Relaxed structures: Pd5Zn

One point defect at a time was put into Pd5Zn: Zn vacancy; Pd vacancy (next to 9 Pd and 3 Zn); Pd vacancy (next to 10 Pd and 2 Zn). The perfect cell has 36 atoms. Its lattice was held, and the atoms relaxed.

A neutral Zn vacancy in Pd5Zn (P-62m), 36-atom cell, relaxed in r2SCAN:
{"group": "P-6m2", "cell": {"a": 8.238, "c": 9.006}, "sites": [["Pd", "6l", 0.3331, 0.0004, 0], ["Pd", "6m", 0.3328, 0.0001, 0.5], ["Pd", "6n", 0.218, 0.109, 0.2481], ["Pd", "6n", 0.2231, 0.4462, 0.2493], ["Pd", "6n", 0.5568, 0.1136, 0.25], ["Zn", "1b", 0, 0, 0.5], ["Zn", "1c", "1/3", "2/3", 0], ["Zn", "1d", "1/3", "2/3", 0.5], ["Zn", "1e", "2/3", "1/3", 0], ["Zn", "1f", "2/3", "1/3", 0.5]]}

A neutral Zn vacancy in Pd5Zn (P-62m), 36-atom cell, relaxed in PBEsol:
{"group": "P-6m2", "cell": {"a": 8.171, "c": 8.947}, "sites": [["Pd", "6l", 0.3324, 0.0003, 0], ["Pd", "6m", 0.3329, 0.0002, 0.5], ["Pd", "6n", 0.2188, 0.1094, 0.248], ["Pd", "6n", 0.2227, 0.4453, 0.2494], ["Pd", "6n", 0.5564, 0.1127, 0.2497], ["Zn", "1b", 0, 0, 0.5], ["Zn", "1c", "1/3", "2/3", 0], ["Zn", "1d", "1/3", "2/3", 0.5], ["Zn", "1e", "2/3", "1/3", 0], ["Zn", "1f", "2/3", "1/3", 0.5]]}

A neutral Pd vacancy (next to 9 Pd and 3 Zn) in Pd5Zn (P-62m), 36-atom cell, relaxed in r2SCAN:
{"group": "P-6", "cell": {"a": 8.238, "c": 9.006}, "sites": [["Pd", "1a", 0, 0, 0], ["Pd", "1b", 0, 0, 0.5], ["Pd", "1c", "1/3", "2/3", 0], ["Pd", "1d", "1/3", "2/3", 0.5], ["Pd", "1f", "2/3", "1/3", 0.5], ["Pd", "3j", 0.3476, 0.3324, 0], ["Pd", "3k", 0.335, 0.3341, 0.5], ["Pd", "6l", 0.2211, 0.4427, 0.2485], ["Pd", "6l", 0.2241, 0.1108, 0.2494], ["Pd", "6l", 0.5517, 0.1131, 0.2464], ["Zn", "3j", 0.0047, 0.3334, 0], ["Zn", "3k", 0.0012, 0.3338, 0.5]]}

A neutral Pd vacancy (next to 9 Pd and 3 Zn) in Pd5Zn (P-62m), 36-atom cell, relaxed in PBEsol:
{"group": "P-6", "cell": {"a": 8.171, "c": 8.947}, "sites": [["Pd", "1a", 0, 0, 0], ["Pd", "1b", 0, 0, 0.5], ["Pd", "1c", "1/3", "2/3", 0], ["Pd", "1d", "1/3", "2/3", 0.5], ["Pd", "1f", "2/3", "1/3", 0.5], ["Pd", "3j", 0.3457, 0.3325, 0], ["Pd", "3k", 0.3348, 0.334, 0.5], ["Pd", "6l", 0.2212, 0.778, 0.2486], ["Pd", "6l", 0.2237, 0.1111, 0.2494], ["Pd", "6l", 0.5527, 0.1134, 0.2465], ["Zn", "3j", 0.0031, 0.3335, 0], ["Zn", "3k", 0.0011, 0.3339, 0.5]]}

A neutral Pd vacancy (next to 10 Pd and 2 Zn) in Pd5Zn (P-62m), 36-atom cell, relaxed in r2SCAN:
{"group": "Amm2", "cell": {"a": 9.006, "b": 8.238, "c": 14.269}, "sites": [["Pd", "2a", 0, 0, 0.2222], ["Pd", "2a", 0, 0, 0.5575], ["Pd", "2b", 0.5, 0, 0.2231], ["Pd", "2b", 0.5, 0, 0.5572], ["Pd", "2b", 0.5, 0, 0.8907], ["Pd", "4d", 0, 0.161, 0.0501], ["Pd", "4d", 0, 0.163, 0.7235], ["Pd", "4d", 0, 0.1664, 0.3877], ["Pd", "4e", 0.5, 0.1651, 0.0552], ["Pd", "4e", 0.5, 0.1653, 0.7228], ["Pd", "4e", 0.5, 0.1655, 0.3883], ["Pd", "8f", 0.2453, 0.1633, 0.835], ["Pd", "8f", 0.2483, 0.168, 0.1664], ["Pd", "8f", 0.2487, 0.167, 0.4995], ["Zn", "4c", 0.2482, 0, 0.9999], ["Zn", "4c", 0.2502, 0, 0.3327], ["Zn", "4c", 0.2506, 0, 0.6675]]}

A neutral Pd vacancy (next to 10 Pd and 2 Zn) in Pd5Zn (P-62m), 36-atom cell, relaxed in PBEsol:
{"group": "Amm2", "cell": {"a": 8.947, "b": 8.171, "c": 14.153}, "sites": [["Pd", "2a", 0, 0, 0.2221], ["Pd", "2a", 0, 0, 0.557], ["Pd", "2b", 0.5, 0, 0.2227], ["Pd", "2b", 0.5, 0, 0.5566], ["Pd", "2b", 0.5, 0, 0.8902], ["Pd", "4d", 0, 0.1621, 0.0512], ["Pd", "4d", 0, 0.1636, 0.7238], ["Pd", "4d", 0, 0.1674, 0.3882], ["Pd", "4e", 0.5, 0.1657, 0.0553], ["Pd", "4e", 0.5, 0.1659, 0.7228], ["Pd", "4e", 0.5, 0.1662, 0.3885], ["Pd", "8f", 0.2457, 0.1636, 0.8347], ["Pd", "8f", 0.2484, 0.1679, 0.1664], ["Pd", "8f", 0.2487, 0.1671, 0.4996], ["Zn", "4c", 0.2477, 0, 0.9996], ["Zn", "4c", 0.2501, 0, 0.3328], ["Zn", "4c", 0.2504, 0, 0.6674]]}
